Relaxed structures: F-43m InP(110) on R-3m B6As(10-11)

2 cells of InP(110) on 2 of B6As(10-11), with [001] along [1-210]; the film is strained by +4.2% and +4.2% in the plane and −2.6% along its normal. The learned potential PET-MAD placed the film on the substrate, for up to three pairs of terminations. DFT then relaxed up to 6 Å on each side of the interface, with the rest of the substrate held and the rest of the film rigid, and the same atoms of each slab alone.

The interface (16 As, 96 B, 22 In and 22 P atoms), relaxed in r2SCAN+rVV10:
156
Lattice="-3.5378 5.0061 0 -7.0838 -5.0061 0 0 0 56" pbc="T T F"
As -6.36 -0.746 7.559
As -4.587 4.26 7.559
B -7.251 2.381 8.423
B -1.94 2.381 8.423
B -8.611 1.417 8.506
B -3.3 1.417 8.506
B -5.266 -1.924 8.837
B -7.105 0.684 8.838
B -1.794 0.684 8.838
B -3.493 3.082 8.837
B -7.905 -3.062 9.707
B -9.067 -1.422 9.706
B -3.756 -1.422 9.706
B -6.132 1.944 9.707
B -6.189 -3.205 9.79
B -8.625 0.242 9.792
B -3.314 0.242 9.792
B -4.416 1.801 9.79
B -5.207 -1.964 10.605
B -7.126 0.757 10.606
B -1.815 0.757 10.606
B -3.434 3.042 10.605
B -3.649 -2.576 11.067
B -1.876 2.43 11.067
B -5.094 -3.599 11.291
B -3.321 1.407 11.291
As -6.187 -0.618 11.693
As -0.876 -0.618 11.693
As -7.966 -1.876 12.65
As -2.655 -1.876 12.65
B -5.508 -3.893 13.01
B -3.735 1.113 13.01
B -6.973 -4.928 13.264
B -5.2 0.078 13.264
B -7.01 -3.26 13.722
B -8.951 -0.513 13.722
B -3.641 -0.513 13.722
B -5.237 1.746 13.722
B -5.508 -2.73 14.512
B -7.95 0.725 14.512
B -2.639 0.725 14.512
B -3.735 2.276 14.512
B -5.105 -1.017 14.661
B -6.201 0.533 14.661
B -0.89 0.533 14.661
B -3.332 3.989 14.661
B -6.973 -3.234 15.451
B -8.914 -0.487 15.451
B -3.604 -0.487 15.451
B -5.2 1.772 15.451
B -5.414 -3.826 15.908
B -3.641 1.18 15.908
B -6.878 -4.861 16.162
B -5.105 0.145 16.162
As -7.958 -1.871 16.522
As -2.648 -1.871 16.522
As -4.428 -3.129 17.497
As -2.655 1.877 17.497
B -5.508 -0.14 17.857
B -0.198 -0.14 17.857
B -6.973 -1.175 18.111
B -1.662 -1.175 18.111
B -5.414 -1.766 18.569
B -7.01 0.493 18.569
B -1.699 0.493 18.569
B -3.641 3.24 18.569
B -7.281 -3.983 19.359
B -9.723 -0.528 19.359
B -4.412 -0.528 19.359
B -5.508 1.023 19.359
B -6.878 -2.27 19.507
B -7.974 -0.719 19.507
B -2.663 -0.719 19.507
B -5.105 2.736 19.507
B -5.377 -1.74 20.297
B -6.973 0.519 20.297
B -1.662 0.519 20.297
B -3.604 3.266 20.297
B -5.414 -0.073 20.755
B -0.103 -0.073 20.755
B -6.878 -1.108 21.009
B -1.567 -1.108 21.009
As -2.648 1.889 21.326
As -7.952 1.883 21.4
As -9.711 0.638 22.336
As -4.449 0.612 22.352
B -5.591 3.542 22.644
B -8.662 -2.348 22.803
B -7.229 -1.35 22.774
B -7.032 2.524 23.075
B -7.153 -3.001 23.398
B -3.517 -0.785 23.423
B -8.751 -0.719 23.449
B -5.446 1.942 23.466
B -1.959 -0.241 23.956
B -1.593 1.439 24.022
B -4.421 3.241 23.995
B -2.708 3.035 24.066
B -4.411 -1.91 24.547
B -6.245 -1.838 24.453
B -7.341 -0.273 24.511
B -6.822 1.494 24.589
B -7.382 -3.198 25.13
B -3.262 -0.539 25.138
B -8.964 -0.91 25.225
B -5.188 2.147 25.218
B -1.624 -1.121 25.447
B -1.946 2.352 25.48
B -7.455 -1.589 25.835
B -3.139 -2.149 25.925
As -7.056 -4.976 26.137
As -3.615 1.204 26.187
P -3.747 -2.106 27.86
In -6.437 -1.811 27.872
P -7.305 -4.349 28.339
In -2.854 0.255 28.474
In -6.368 1.673 29.974
In -9.786 -0.851 30.116
P -7.201 -0.765 30.093
P -3.766 1.776 30.25
P -7.238 -4.519 32.113
In -6.307 -2.063 32.123
P -3.697 -2.034 32.062
In -2.776 0.409 32.182
In -9.871 -0.805 34.151
P -7.248 -0.76 34.15
In -6.329 1.698 34.151
P -3.706 1.743 34.15
P -7.25 -4.514 36.177
In -6.331 -2.056 36.178
P -3.708 -2.011 36.177
In -2.789 0.447 36.178
In -9.871 -0.805 38.205
P -7.248 -0.76 38.204
In -6.329 1.698 38.205
P -3.706 1.743 38.204
P -7.25 -4.514 40.231
In -6.331 -2.056 40.231
P -3.708 -2.011 40.231
In -2.789 0.447 40.231
In -9.871 -0.805 42.258
P -7.248 -0.76 42.257
In -6.329 1.698 42.258
P -3.706 1.743 42.257
P -7.23 -4.536 44.302
In -6.319 -2.067 44.252
P -3.688 -2.033 44.302
In -2.777 0.436 44.252
P -7.246 -0.755 46.311
P -3.704 1.748 46.311
In -9.856 -0.816 46.377
In -6.314 1.687 46.377
In -6.089 -2.395 47.862
In -2.547 0.108 47.862
P -7.17 -4.622 48.491
P -3.628 -2.119 48.491

The strained slab of F-43m InP(110) alone (22 In and 22 P atoms), relaxed in r2SCAN+rVV10:
44
Lattice="-3.5378 5.0061 0 -7.0838 -5.0061 0 0 0 33.6" pbc="T T F"
P -7.17 -4.631 6.497
P -3.628 -2.127 6.497
In -6.087 -2.406 7.133
In -2.545 0.097 7.133
In -9.864 -0.818 8.612
In -6.323 1.685 8.612
P -7.25 -0.76 8.688
P -3.708 1.743 8.688
P -7.235 -4.54 10.701
In -6.323 -2.073 10.742
P -3.693 -2.037 10.701
In -2.781 0.43 10.742
In -9.872 -0.811 12.748
P -7.248 -0.766 12.747
In -6.33 1.692 12.748
P -3.707 1.737 12.747
P -7.25 -4.521 14.774
In -6.332 -2.063 14.775
P -3.709 -2.018 14.774
In -2.79 0.44 14.775
In -9.872 -0.811 16.801
P -7.248 -0.766 16.8
In -6.33 1.692 16.801
P -3.707 1.737 16.8
P -7.25 -4.521 18.827
In -6.332 -2.063 18.828
P -3.709 -2.018 18.827
In -2.79 0.44 18.828
In -9.872 -0.811 20.855
P -7.248 -0.766 20.854
In -6.33 1.692 20.855
P -3.707 1.737 20.854
In -6.32 -2.073 22.848
In -2.778 0.43 22.848
P -7.231 -4.543 22.898
P -3.689 -2.04 22.898
P -7.246 -0.761 24.908
P -3.704 1.742 24.908
In -9.856 -0.822 24.974
In -6.314 1.681 24.974
In -6.09 -2.401 26.459
In -2.548 0.102 26.459
P -7.171 -4.629 27.088
P -3.629 -2.126 27.088
